Relaxed point defects in AlSiNC (P3m1)

Each is one defect in a periodic cell, named by the atoms that it adds and removes. Nearby atoms may have rearranged, and its site needn't be the most stable one. Unless it was free, the lattice is the bulk crystal's, which may come from another functional.

One interstitial N atom (Al16C16N17Si16, charge +1), loosely relaxed in r2SCAN:
65
Lattice="7.7927 -2.6995 5.0559 7.7927 -2.6995 -5.0559 1.5585 8.0984 5.0559" pbc="T T T"
Si 7.742 -0.867 -2.602
N 10.91 -3.146 -1.907
N 7.803 -2.693 -1.865
N 6.192 0.003 -1.866
N 9.087 0.184 -1.923
N 10.53 -1.155 -0.458
Al 10.837 -2.968 -0.028
Al 9.115 0.045 -0.011
Al 7.795 -2.701 0.142
Al 14.006 -2.69 0.121
Al 7.794 2.699 0.145
Al 10.911 2.687 0.121
Al 9.327 5.388 0.134
Al 3.096 0.028 0.242
Al 6.222 -0.004 0.156
Al 4.637 2.679 0.233
C 4.675 -0.887 0.72
C 11.16 -0.734 0.703
C 6.239 1.799 0.734
C 12.437 -3.552 0.773
C 7.77 -0.922 0.799
C 9.386 1.738 0.768
C 7.79 4.49 0.778
C 3.102 1.799 1.01
Si 12.454 -3.571 2.531
Si 4.645 -0.993 2.461
Si 7.769 -0.918 2.536
Si 14.01 -0.909 2.536
Si 6.251 1.811 2.484
Si 9.36 1.759 2.532
Si 12.456 1.792 2.542
Si 10.922 4.412 2.454
Si 4.702 4.532 2.475
Si 7.818 4.512 2.52
Si 10.884 -0.92 2.551
Si 3.106 1.895 2.791
N 10.889 -2.669 3.213
N 6.215 0.003 3.191
N 9.362 -0.041 3.209
N 12.415 -0.035 3.201
N 15.566 0.041 3.188
N 10.866 2.634 3.187
N 14.072 2.639 3.188
N 7.814 2.676 3.182
N 4.815 2.817 3.226
N 3.11 5.392 3.188
N 6.233 5.439 3.182
Al 7.821 2.703 5.179
Al 10.889 2.691 5.203
Al 14.037 2.694 5.198
Al 4.933 2.875 5.174
Al 6.258 5.437 5.183
Al 9.359 -0.031 5.282
C 7.757 -0.913 5.767
C 6.287 1.782 5.847
C 9.348 1.793 5.774
C 12.467 1.812 5.779
C 7.788 4.495 5.78
C 3.083 7.181 5.764
C 10.878 4.487 5.861
C 4.695 4.587 5.858
Si 9.273 1.838 7.514
Si 7.777 4.484 7.534
Si 10.882 4.497 7.596
N 9.324 5.389 8.246

One interstitial N atom (Al16C16N17Si16, charge +3), loosely relaxed in r2SCAN:
65
Lattice="7.7927 -2.6995 5.0559 7.7927 -2.6995 -5.0559 1.5585 8.0984 5.0559" pbc="T T T"
Si 7.821 -0.91 -2.413
N 6.255 -0.024 -1.87
N 7.792 -2.699 -1.843
N 10.931 -2.7 -1.843
N 9.363 0.019 -1.844
Al 3.287 -0.095 0.032
Al 9.173 5.294 0.037
Al 14.087 -2.736 0.106
Al 4.608 2.66 0.101
Al 7.716 2.67 0.144
Al 10.909 2.767 0.105
Al 7.809 -2.691 0.178
Al 10.976 -2.695 0.17
Al 6.258 -0.021 0.156
Al 12.497 0.016 0.161
Al 9.389 0.054 0.17
C 12.547 -3.643 0.729
C 7.836 -0.873 0.732
C 10.935 -0.886 0.723
C 9.353 1.888 0.729
C 4.729 -0.938 0.779
C 2.885 1.664 0.828
C 6.138 1.769 0.752
C 7.717 4.454 0.773
N 1.562 0.902 1.021
Si 12.51 -3.633 2.474
Si 4.691 -0.923 2.52
Si 7.799 -0.889 2.468
Si 10.933 -0.888 2.456
Si 14.037 -0.922 2.493
Si 6.216 1.791 2.5
Si 12.458 1.821 2.493
Si 9.344 1.853 2.473
Si 4.66 4.488 2.5
Si 7.768 4.483 2.514
Si 3.115 1.796 2.648
Si 10.914 4.528 2.644
N 10.937 -2.707 3.166
N 6.264 -0.021 3.192
N 9.361 0.027 3.167
N 12.45 -0.009 3.174
N 15.561 -0.008 3.191
N 4.671 2.697 3.197
N 7.78 2.695 3.181
N 10.902 2.728 3.185
N 14.011 2.685 3.191
N 3.113 5.431 3.191
N 6.227 5.388 3.181
Al 9.356 0.192 5.088
Al 13.964 2.647 5.2
Al 7.783 2.718 5.198
Al 10.904 2.73 5.212
Al 6.247 5.381 5.197
C 6.263 1.748 5.8
C 12.395 1.732 5.808
C 9.345 1.863 5.834
C 4.647 4.55 5.799
C 7.801 4.503 5.797
C 10.954 4.522 5.788
C 8.02 -1.033 5.88
C 3.116 7.46 5.881
Si 7.763 4.48 7.531
Si 10.922 4.496 7.524
Si 9.337 1.823 7.575
N 9.347 5.396 8.229

One interstitial N atom (Al16C16N17Si16, charge -1), loosely relaxed in r2SCAN:
65
Lattice="7.7927 -2.6995 5.0559 7.7927 -2.6995 -5.0559 1.5585 8.0984 5.0559" pbc="T T T"
Al 7.816 -2.678 -4.965
Si 7.778 -0.871 -2.546
N 6.265 -0.013 -1.886
N 9.336 0.038 -1.854
N 7.548 -2.539 -1.754
N 11.438 -2.337 -1.772
Al 14.055 -2.686 0.141
Al 11.076 -2.554 0.05
Al 3.138 0.061 0.081
Al 6.238 0.064 0.127
Al 4.678 2.666 0.078
Al 7.759 2.74 0.119
Al 7.594 -2.55 0.203
Al 9.357 0.047 0.15
Al 12.464 0.058 0.182
C 4.67 -0.847 0.721
C 9.351 1.874 0.663
C 7.822 4.549 0.711
C 12.479 -3.576 0.76
C 7.795 -0.821 0.778
C 10.89 -0.844 0.78
C 3.101 1.825 0.764
C 6.244 1.836 0.788
C 11.065 4.027 1.852
Si 12.223 2.568 2.24
Si 9.475 2.053 2.409
Si 12.459 -3.597 2.488
Si 10.914 -0.896 2.528
Si 13.92 -0.939 2.496
Si 7.87 -0.836 2.515
Si 4.771 -0.713 2.494
Si 3.242 1.851 2.504
Si 6.301 1.862 2.52
Si 4.734 4.515 2.481
Si 7.777 4.576 2.465
N 10.819 -2.809 3.082
N 14.019 2.899 3.148
N 3.08 5.44 3.053
N 9.355 -0.178 3.217
N 15.518 0.031 3.184
N 6.381 0.053 3.191
N 4.736 2.838 3.195
N 7.837 2.81 3.178
N 6.222 5.44 3.162
N 12.445 -0.458 3.27
N 10.928 2.113 3.397
Si 10.577 4.473 3.483
Al 3.093 5.432 5.025
Al 14.027 2.753 5.145
Al 9.347 -0.001 5.17
Al 10.929 2.464 5.2
Al 7.775 2.723 5.201
Al 6.226 5.449 5.154
C 10.873 4.51 5.37
N 3.154 7.23 5.588
C 4.648 4.581 5.692
C 7.812 -0.92 5.819
C 6.222 1.813 5.791
C 9.3 1.803 5.826
C 12.542 1.787 5.808
C 7.731 4.511 5.827
Si 10.875 4.485 7.391
Si 9.281 1.799 7.554
Si 7.695 4.524 7.56
N 9.365 5.353 8.159

One interstitial N atom (Al16C16N17Si16, charge -3), loosely relaxed in r2SCAN:
65
Lattice="7.7927 -2.6995 5.0559 7.7927 -2.6995 -5.0559 1.5585 8.0984 5.0559" pbc="T T T"
Si 9.7 -3.3 -2.557
Si 7.73 -1.261 -2.54
Si 4.663 -0.903 -2.515
N 9.341 -1.712 -1.951
N 11.237 -3.167 -1.771
N 6.2 0.016 -1.848
N 9.746 0.598 -1.728
Al 10.934 -2.741 0.084
Al 6.26 -0.018 0.127
Al 12.469 -0.014 0.13
Al 9.413 0.057 0.083
Al 14.016 -2.734 0.169
Al 3.157 0.042 0.175
Al 4.66 2.706 0.174
Al 7.781 2.664 0.162
Al 10.91 2.727 0.179
Al 9.352 5.362 0.176
C 4.711 -0.934 0.716
C 7.841 -0.877 0.726
C 10.924 -0.927 0.744
C 7.754 4.46 0.733
C 12.471 -3.63 0.811
C 3.099 1.839 0.793
C 6.207 1.774 0.757
C 9.351 1.836 0.813
Si 4.793 -1.041 2.476
Si 14.046 -0.951 2.501
Si 7.828 -0.898 2.474
Si 10.926 -0.901 2.485
Si 12.439 1.748 2.515
Si 6.183 1.768 2.509
Si 9.394 1.801 2.543
Si 2.866 2.053 2.54
Si 7.617 4.433 2.489
Si 4.603 4.545 2.514
N 7.814 -2.69 3.191
N 10.918 -2.641 3.196
N 6.295 -0.064 3.185
N 9.347 -0.033 3.201
N 12.489 -0.035 3.196
N 15.592 0.02 3.197
N 10.933 2.498 3.234
N 14.101 2.577 3.191
N 4.696 2.704 3.2
N 7.702 2.653 3.193
N 6.056 5.373 3.192
N 3.142 5.624 3.176
N 8.743 5.374 3.285
Al 9.296 5.414 5.128
Al 9.311 0.005 5.241
Al 7.768 2.71 5.191
Al 10.898 2.706 5.161
Al 14.008 2.686 5.201
Al 6.223 5.365 5.188
C 7.764 -0.934 5.839
C 6.233 1.775 5.809
C 9.33 1.837 5.784
C 12.437 1.807 5.823
C 4.663 4.481 5.819
C 7.776 4.486 5.844
C 10.886 4.525 5.757
C 3.158 7.219 5.854
Si 9.401 1.98 7.538
Si 10.924 4.574 7.507
Si 7.779 4.453 7.572

One interstitial C atom (Al16C17N16Si16, charge +2), loosely relaxed in r2SCAN:
65
Lattice="7.7927 -2.6995 5.0559 7.7927 -2.6995 -5.0559 1.5585 8.0984 5.0559" pbc="T T T"
Si 4.715 -0.934 -2.557
Si 7.87 -0.954 -2.442
N 6.249 -0.031 -1.851
N 10.941 -2.721 -1.818
N 9.347 0.041 -1.818
Al 3.253 -0.088 0.058
Al 4.58 2.646 0.149
Al 9.184 5.304 0.062
Al 14.089 -2.751 0.15
Al 10.96 -2.704 0.193
Al 6.244 -0.024 0.167
Al 9.372 0.048 0.194
Al 12.475 0.006 0.174
Al 7.711 2.669 0.171
Al 10.896 2.782 0.151
C 12.528 -3.645 0.755
C 4.707 -0.937 0.797
C 7.817 -0.883 0.756
C 10.915 -0.895 0.753
C 2.9 1.676 0.814
C 6.137 1.767 0.773
C 9.341 1.876 0.755
C 7.719 4.458 0.795
C 1.55 0.897 1.104
Si 4.681 -0.93 2.543
Si 7.782 -0.89 2.493
Si 10.92 -0.894 2.487
Si 14.019 -0.936 2.516
Si 6.194 1.79 2.522
Si 12.434 1.815 2.516
Si 9.339 1.854 2.499
Si 4.646 4.471 2.522
Si 7.754 4.478 2.539
Si 3.036 1.755 2.621
Si 10.9 4.593 2.616
N 10.92 -2.715 3.189
N 6.246 -0.025 3.215
N 9.345 0.02 3.188
N 12.436 -0.015 3.203
N 15.547 -0.009 3.214
N 4.651 2.686 3.214
N 7.767 2.691 3.206
N 10.89 2.731 3.204
N 14.002 2.674 3.213
N 3.101 5.422 3.215
N 6.213 5.384 3.205
N 9.309 5.376 3.24
Al 9.342 0.164 5.113
Al 13.959 2.646 5.226
Al 7.767 2.706 5.223
Al 10.893 2.721 5.223
Al 6.227 5.375 5.223
Al 9.347 5.398 5.256
C 6.242 1.747 5.822
C 12.39 1.734 5.828
C 4.633 4.535 5.821
C 7.782 4.494 5.823
C 10.935 4.514 5.811
C 7.98 -1.02 5.865
C 9.333 1.847 5.853
C 3.105 7.424 5.866
Si 10.911 4.485 7.548
Si 9.326 1.822 7.598
Si 7.749 4.473 7.558
N 9.333 5.39 8.249

One interstitial C atom (Al16C17N16Si16, charge -2), loosely relaxed in r2SCAN:
65
Lattice="7.7927 -2.6995 5.0559 7.7927 -2.6995 -5.0559 1.5585 8.0984 5.0559" pbc="T T T"
Al 7.775 -2.684 -4.835
Si 7.877 -0.77 -2.609
N 11.066 -2.709 -1.862
N 6.217 0.067 -1.876
N 9.415 0.16 -1.881
C 8.31 -2.231 -1.708
Al 10.902 -2.7 0.13
Al 13.996 -2.667 0.146
Al 6.246 -0.016 0.141
Al 9.321 -0.003 0.147
Al 12.458 0.008 0.146
Al 7.781 2.681 0.14
Al 7.842 -2.677 0.16
Al 3.106 0.003 0.177
Al 4.66 2.698 0.156
Al 10.902 2.714 0.181
C 4.676 -0.907 0.732
C 10.897 -0.897 0.743
C 6.208 1.786 0.737
C 7.741 4.487 0.719
C 12.464 -3.595 0.773
C 7.781 -0.869 0.847
C 3.102 1.804 0.776
C 9.344 1.807 0.771
Si 12.482 -3.594 2.509
Si 4.685 -0.904 2.488
Si 10.905 -0.896 2.493
Si 14.004 -0.885 2.503
Si 6.204 1.718 2.485
Si 3.118 1.798 2.52
Si 9.364 1.806 2.515
Si 12.462 1.801 2.502
Si 7.682 4.302 2.458
Si 4.654 4.505 2.508
Si 10.871 4.57 2.538
Si 7.793 -0.894 2.564
N 7.795 -2.695 3.242
N 10.917 -2.682 3.212
N 6.198 -0.025 3.202
N 9.396 -0.006 3.212
N 12.468 0 3.188
N 15.589 0.007 3.195
N 7.664 2.529 3.174
N 10.981 2.625 3.201
N 4.668 2.694 3.192
N 14.021 2.699 3.197
N 3.118 5.427 3.213
N 6.185 5.364 3.192
N 9.113 4.551 3.314
Al 9.366 0.029 5.199
Al 7.786 2.738 5.19
Al 10.906 2.722 5.187
Al 13.991 2.71 5.206
Al 6.246 5.387 5.209
C 7.778 -0.836 5.743
C 6.225 1.829 5.818
C 9.344 1.835 5.791
C 12.444 1.795 5.822
C 4.675 4.501 5.809
C 3.107 7.205 5.826
C 7.803 4.526 5.858
C 10.935 4.491 5.866
Si 9.38 1.853 7.54
Si 7.789 4.509 7.586
Si 10.92 4.511 7.589

One interstitial C atom (Al16C17N16Si16, charge -4), loosely relaxed in r2SCAN:
65
Lattice="7.7927 -2.6995 5.0559 7.7927 -2.6995 -5.0559 1.5585 8.0984 5.0559" pbc="T T T"
C 9.182 -3.066 -3.249
Si 8.32 -1.4 -2.757
N 9.443 -0.169 -1.853
N 7.243 -2.391 -1.808
N 11.544 -2.325 -1.774
N 6.01 0.215 -1.724
Al 15.411 -5.27 -0.015
Al 7.597 -2.577 -0.024
Al 11.166 -2.553 0.005
Al 3.111 0.11 0.032
Al 9.321 -0.023 0.148
Al 10.869 2.624 0.108
Al 14.093 -2.611 0.157
Al 6.145 0.031 0.188
Al 12.468 0.027 0.173
Al 4.708 2.74 0.172
Al 7.777 2.71 0.172
C 12.519 -3.578 0.809
C 4.557 -0.922 0.773
C 7.76 -0.888 0.82
C 10.882 -0.88 0.816
C 6.233 1.829 0.832
C 9.307 1.783 0.8
C 3.145 1.862 0.774
C 7.765 4.507 0.77
Si 4.054 -1.139 2.441
Si 9.298 1.72 2.541
Si 3.336 1.847 2.529
Si 7.707 4.619 2.522
Si 12.51 -3.439 2.581
Si 10.94 -0.898 2.572
Si 14.01 -0.928 2.6
Si 7.665 -0.818 2.591
Si 12.438 1.705 2.554
Si 6.33 1.865 2.591
Si 1.568 4.389 2.592
Si 4.615 4.524 2.599
N 11.111 -2.513 3.217
N 9.387 -0.051 3.205
N 12.481 0.034 3.229
N 15.602 -0.033 3.244
N 13.926 2.533 3.232
N 4.824 2.807 3.227
N 7.833 2.833 3.232
Si 11.246 4.022 3.195
N 6.097 5.443 3.216
N 7.234 -2.369 3.269
N 6.629 0.348 3.333
N 10.829 2.282 3.267
N 3.065 4.933 3.318
C 10.964 4.517 4.911
Al 9.357 0.013 5.183
Al 10.859 2.518 5.22
Al 7.762 2.726 5.248
Al 14.01 2.722 5.23
Al 6.189 5.394 5.188
C 2.994 7.238 5.574
C 7.811 -0.852 5.799
C 9.29 1.8 5.89
C 6.209 1.857 5.9
C 12.455 1.852 5.894
C 4.642 4.511 5.869
C 7.776 4.519 5.852
Si 10.888 4.689 6.738
Si 7.722 4.587 7.609

One interstitial C atom (Al16C17N16Si16, charge -3, atomic moments summing to 0.4 μB), loosely relaxed in r2SCAN:
65
Lattice="7.7927 -2.6995 5.0559 7.7927 -2.6995 -5.0559 1.5585 8.0984 5.0559" pbc="T T T"
Al 7.773 -2.685 -4.834
Si 7.869 -0.746 -2.608
Si 4.693 -0.891 -2.519
N 11.052 -2.739 -1.857
N 6.249 0.083 -1.875
N 9.399 0.161 -1.875
C 8.284 -2.233 -1.721
Al 7.841 -2.674 0.149
Al 10.906 -2.704 0.134
Al 13.996 -2.667 0.144
Al 6.244 -0.017 0.141
Al 9.324 0.002 0.149
Al 12.459 0.009 0.147
Al 7.786 2.683 0.139
Al 3.103 0.003 0.174
Al 4.656 2.694 0.153
Al 10.904 2.714 0.171
C 4.674 -0.905 0.738
C 10.9 -0.897 0.74
C 6.209 1.785 0.731
C 7.74 4.485 0.715
C 12.466 -3.592 0.79
C 7.783 -0.868 0.845
C 3.099 1.8 0.786
C 9.349 1.81 0.78
Si 4.683 -0.907 2.496
Si 10.887 -0.908 2.493
Si 14.028 -0.888 2.498
Si 6.198 1.748 2.483
Si 3.105 1.786 2.537
Si 9.367 1.809 2.532
Si 12.468 1.809 2.5
Si 7.634 4.271 2.459
Si 4.692 4.477 2.503
Si 10.862 4.559 2.541
Si 7.809 -0.9 2.564
N 7.8 -2.693 3.237
N 10.894 -2.663 3.212
N 6.197 -0.016 3.203
N 9.397 -0.018 3.212
N 12.475 0 3.19
N 15.595 0.019 3.193
N 7.67 2.516 3.177
N 11.005 2.645 3.199
N 4.659 2.684 3.196
N 14.022 2.702 3.198
N 3.125 5.425 3.21
N 6.19 5.353 3.192
N 9.096 4.542 3.287
Al 9.367 0.028 5.196
Al 7.793 2.74 5.181
Al 10.908 2.722 5.187
Al 13.995 2.714 5.21
Al 6.247 5.392 5.201
C 7.779 -0.836 5.738
C 6.23 1.832 5.812
C 9.347 1.834 5.794
C 12.444 1.793 5.814
C 4.678 4.503 5.806
C 3.106 7.203 5.826
C 7.802 4.53 5.857
C 10.932 4.493 5.862
Si 9.373 1.85 7.544
Si 7.788 4.517 7.591
Si 10.921 4.531 7.589

One interstitial C atom (Al16C17N16Si16, charge -5, atomic moments summing to 0.5 μB), loosely relaxed in r2SCAN:
65
Lattice="7.7927 -2.6995 5.0559 7.7927 -2.6995 -5.0559 1.5585 8.0984 5.0559" pbc="T T T"
C 9.111 -3.115 -3.288
Si 8.306 -1.474 -2.768
N 9.438 -0.189 -1.856
N 7.169 -2.323 -1.753
N 11.596 -2.311 -1.763
N 6.003 0.234 -1.712
Al 15.437 -5.313 -0.011
Al 7.59 -2.563 -0.002
Al 11.17 -2.549 -0.007
Al 3.111 0.08 0.025
Al 9.325 -0.021 0.146
Al 10.861 2.657 0.087
Al 14.099 -2.613 0.161
Al 6.155 0.035 0.196
Al 12.469 0.037 0.171
Al 4.705 2.739 0.174
Al 7.786 2.718 0.185
C 12.516 -3.578 0.812
C 4.583 -0.918 0.792
C 7.769 -0.877 0.834
C 10.888 -0.876 0.812
C 13.999 -0.841 0.85
C 3.152 1.849 0.774
C 6.237 1.838 0.84
C 9.314 1.785 0.806
C 12.422 1.821 0.817
C 7.755 4.512 0.79
Si 4.028 -1.127 2.441
Si 9.303 1.721 2.545
Si 3.329 1.833 2.529
Si 7.719 4.634 2.538
Si 12.517 -3.435 2.586
Si 10.948 -0.895 2.57
Si 14.01 -0.923 2.607
Si 7.673 -0.816 2.602
Si 12.437 1.713 2.558
Si 6.337 1.871 2.6
Si 1.566 4.364 2.591
Si 4.609 4.523 2.599
Si 11.214 4.023 3.147
N 11.131 -2.499 3.202
N 9.4 -0.054 3.212
N 12.484 0.042 3.229
N 13.924 2.525 3.239
N 4.834 2.812 3.228
N 7.84 2.84 3.243
N 6.07 5.453 3.226
N 7.224 -2.362 3.271
N 15.6 -0.044 3.253
N 6.654 0.362 3.345
N 10.834 2.271 3.275
N 3.056 4.9 3.312
C 10.949 4.533 4.878
Al 9.356 -0.006 5.192
Al 10.855 2.527 5.21
Al 14.011 2.722 5.233
Al 6.183 5.403 5.195
Al 7.763 2.725 5.254
C 3.033 7.254 5.45
C 7.804 -0.868 5.798
C 9.291 1.791 5.887
C 12.448 1.856 5.892
C 7.769 4.516 5.857
Si 10.936 4.668 6.72
Si 7.719 4.598 7.611

One interstitial Al atom (Al17C16N16Si16, charge +3), loosely relaxed in r2SCAN:
65
Lattice="7.7927 -2.6995 5.0559 7.7927 -2.6995 -5.0559 1.5585 8.0984 5.0559" pbc="T T T"
Si 7.686 -0.836 -2.429
N 10.93 -2.704 -1.86
N 6.208 0.007 -1.854
N 9.358 0.019 -1.857
Al 3.298 -0.103 0.02
Al 9.164 5.29 0.017
Al 14.021 -2.693 0.132
Al 4.683 2.703 0.139
Al 7.752 2.67 0.138
Al 10.914 2.69 0.133
Al 7.799 -2.697 0.159
Al 10.934 -2.691 0.158
Al 6.252 -0.007 0.174
Al 9.372 0.015 0.16
Al 12.497 0.016 0.175
C 12.492 -3.619 0.725
C 7.818 -0.893 0.728
C 10.931 -0.889 0.726
C 9.346 1.829 0.724
C 4.732 -0.941 0.777
C 3.087 1.781 0.785
C 6.199 1.78 0.759
C 7.719 4.455 0.764
Al 1.557 0.899 1.222
Si 12.462 -3.62 2.46
Si 4.701 -0.929 2.513
Si 7.788 -0.898 2.464
Si 10.931 -0.888 2.46
Si 14.022 -0.884 2.491
Si 6.261 1.792 2.495
Si 9.331 1.804 2.459
Si 12.482 1.788 2.491
Si 4.684 4.526 2.496
Si 7.765 4.481 2.501
Si 3.235 1.867 2.626
Si 10.912 4.371 2.628
N 10.925 -2.707 3.159
N 6.259 -0.012 3.195
N 9.355 0.017 3.16
N 12.465 -0.002 3.189
N 15.565 0 3.188
N 4.708 2.718 3.21
N 7.796 2.687 3.182
N 10.904 2.67 3.203
N 14.02 2.681 3.188
N 3.12 5.424 3.196
N 6.227 5.407 3.182
N 9.343 5.394 3.191
Al 9.354 0.208 5.077
Al 7.781 2.719 5.197
Al 10.914 2.717 5.23
Al 13.982 2.678 5.195
Al 6.247 5.378 5.197
C 7.821 -0.917 5.842
C 6.251 1.785 5.809
C 12.435 1.779 5.815
C 9.345 1.869 5.832
C 4.672 4.52 5.809
C 7.799 4.502 5.784
C 10.929 4.517 5.783
C 3.117 7.231 5.844
Si 7.771 4.484 7.517
Si 10.908 4.491 7.519
Si 9.34 1.834 7.568
N 9.34 5.392 8.215

One interstitial Al atom (Al17C16N16Si16, charge +1), loosely relaxed in r2SCAN:
65
Lattice="7.7927 -2.6995 5.0559 7.7927 -2.6995 -5.0559 1.5585 8.0984 5.0559" pbc="T T T"
Al 9.321 -1.604 -3.088
N 8.871 0.151 -1.887
N 10.785 -3.051 -1.793
N 6.019 0.213 -1.832
Al 4.749 2.57 -0.007
Al 13.938 -2.859 0.052
Al 10.861 -2.77 0.109
Al 3.155 -0.062 0.149
Al 9.261 -0.016 0.05
Al 6.242 -0.051 0.155
Al 12.54 -0.062 0.171
Al 7.745 2.701 0.154
Al 10.933 2.732 0.215
Al 9.274 5.329 0.169
C 10.905 -0.923 0.641
C 9.349 1.797 0.712
C 12.41 -3.679 0.787
C 7.781 -0.979 0.758
C 4.675 -0.913 0.799
C 6.227 1.737 0.803
C 3.079 1.757 0.791
C 7.758 4.47 0.853
C 10.896 4.573 0.912
C 14.178 -1.111 0.968
Si 15.304 -2.44 2.038
Si 3.783 2.802 2.043
Si 10.818 -0.935 2.404
Si 12.478 -3.509 2.533
Si 7.722 -0.983 2.492
Si 4.528 -0.937 2.543
Si 9.336 1.716 2.463
Si 6.361 1.774 2.545
Si 12.438 1.781 2.516
Si 2.123 4.164 2.527
Si 7.944 4.478 2.58
Si 13.845 -0.714 2.679
Si 10.898 4.205 2.685
Si 4.896 4.706 2.726
N 9.314 -0.059 3.13
N 10.861 -2.652 3.202
N 6.208 -0.036 3.207
N 12.289 0.025 3.171
N 10.902 2.482 3.238
N 7.879 2.562 3.246
N 13.948 2.7 3.242
N 5.081 2.821 3.293
N 9.456 5.02 3.297
N 3.286 5.538 3.308
N 6.368 5.531 3.277
N 15.135 0.225 3.354
Al 9.37 0.045 5.049
Al 9.36 5.308 5.217
Al 10.914 2.648 5.28
Al 13.986 2.606 5.271
Al 7.851 2.674 5.285
Al 6.279 5.399 5.277
C 7.838 -0.922 5.807
C 4.705 4.453 5.829
C 9.368 1.74 5.916
C 7.782 4.448 5.872
C 10.91 4.428 5.88
C 12.423 1.602 6.03
Si 7.672 4.45 7.624
Si 10.889 4.501 7.61
N 9.302 5.371 8.302

One interstitial Al atom (Al17C16N16Si16, charge +2, atomic moments summing to 0.4 μB), relaxed in r2SCAN:
65
Lattice="7.7927 -2.6995 5.0559 7.7927 -2.6995 -5.0559 1.5585 8.0984 5.0559" pbc="T T T"
Si 7.752 -0.875 -2.435
N 6.23 -0.002 -1.858
N 10.997 -2.743 -1.838
N 9.357 0.096 -1.837
Al 3.305 -0.104 0.018
Al 9.162 5.288 0.019
Al 14.022 -2.694 0.131
Al 4.686 2.704 0.136
Al 7.752 2.671 0.144
Al 10.913 2.691 0.131
Al 10.949 -2.699 0.16
Al 6.262 -0.013 0.162
Al 9.372 0.032 0.16
Al 12.489 0.011 0.161
C 12.499 -3.625 0.739
C 7.826 -0.897 0.73
C 10.925 -0.892 0.726
C 9.345 1.838 0.739
C 4.741 -0.945 0.779
C 3.1 1.789 0.754
C 6.201 1.774 0.755
C 7.715 4.454 0.777
Al 1.559 0.9 1.164
Si 12.483 -3.63 2.471
Si 4.704 -0.927 2.523
Si 7.794 -0.893 2.466
Si 10.935 -0.886 2.461
Si 14.031 -0.888 2.493
Si 6.247 1.78 2.495
Si 9.333 1.826 2.471
Si 12.481 1.796 2.493
Si 4.666 4.518 2.495
Si 7.758 4.479 2.521
Si 3.171 1.829 2.618
Si 10.912 4.449 2.62
N 10.938 -2.704 3.16
N 6.268 -0.015 3.19
N 9.363 0.025 3.16
N 12.467 -0.002 3.186
N 15.565 0.011 3.191
N 4.69 2.707 3.199
N 7.777 2.678 3.186
N 10.907 2.696 3.198
N 14.026 2.675 3.191
N 3.122 5.434 3.19
N 6.208 5.395 3.186
N 9.271 5.352 3.218
Al 9.357 0.213 5.074
Al 7.776 2.716 5.2
Al 10.913 2.728 5.218
Al 13.983 2.677 5.2
Al 6.241 5.374 5.2
Al 9.343 5.393 5.219
C 7.813 -0.909 5.813
C 6.243 1.785 5.809
C 12.43 1.782 5.811
C 9.346 1.877 5.835
C 4.668 4.513 5.808
C 7.789 4.496 5.799
C 10.929 4.525 5.786
C 3.12 7.22 5.813
Si 7.756 4.477 7.528
Si 10.918 4.496 7.522
Si 9.342 1.836 7.579
N 9.338 5.39 8.218

One interstitial Si atom (Al16C16N16Si17, charge +2), loosely relaxed in r2SCAN:
65
Lattice="7.7927 -2.6995 5.0559 7.7927 -2.6995 -5.0559 1.5585 8.0984 5.0559" pbc="T T T"
Si 4.71 -0.942 -2.558
Si 7.843 -0.941 -2.401
N 11.015 -2.766 -1.795
N 6.247 -0.03 -1.847
N 9.346 0.128 -1.793
Al 3.306 -0.114 0.023
Al 9.136 5.276 0.029
Al 14.027 -2.712 0.144
Al 4.653 2.687 0.145
Al 10.899 2.709 0.144
Al 10.954 -2.71 0.197
Al 6.251 -0.023 0.169
Al 9.363 0.047 0.198
Al 12.475 0.005 0.173
Al 7.726 2.664 0.17
C 7.817 -0.898 0.749
C 10.912 -0.896 0.744
C 12.507 -3.64 0.764
C 4.729 -0.952 0.801
C 3.046 1.759 0.765
C 6.169 1.763 0.772
C 9.334 1.858 0.764
C 7.7 4.447 0.803
Si 1.547 0.895 1.165
Si 4.696 -0.939 2.549
Si 7.784 -0.893 2.486
Si 10.925 -0.888 2.48
Si 14.021 -0.921 2.515
Si 6.206 1.781 2.517
Si 12.446 1.808 2.515
Si 9.333 1.853 2.497
Si 4.644 4.485 2.516
Si 7.734 4.465 2.551
Si 3.059 1.768 2.653
Si 10.897 4.563 2.653
N 10.928 -2.708 3.176
N 6.255 -0.021 3.205
N 9.351 0.027 3.178
N 12.449 -0.008 3.2
N 15.547 0.004 3.214
N 4.644 2.682 3.213
N 7.756 2.673 3.207
N 10.891 2.732 3.211
N 14.01 2.666 3.214
N 3.11 5.429 3.206
N 6.192 5.38 3.207
N 9.224 5.327 3.263
Al 9.346 0.221 5.081
Al 7.757 2.708 5.221
Al 10.897 2.727 5.227
Al 13.962 2.662 5.225
Al 6.223 5.366 5.22
Al 9.322 5.384 5.257
C 7.842 -0.938 5.821
C 6.23 1.766 5.827
C 12.404 1.763 5.828
C 4.645 4.514 5.827
C 7.767 4.486 5.827
C 10.922 4.521 5.804
C 3.109 7.264 5.821
C 9.331 1.873 5.858
Si 10.91 4.489 7.541
Si 9.327 1.839 7.605
Si 7.732 4.465 7.554
N 9.326 5.385 8.239
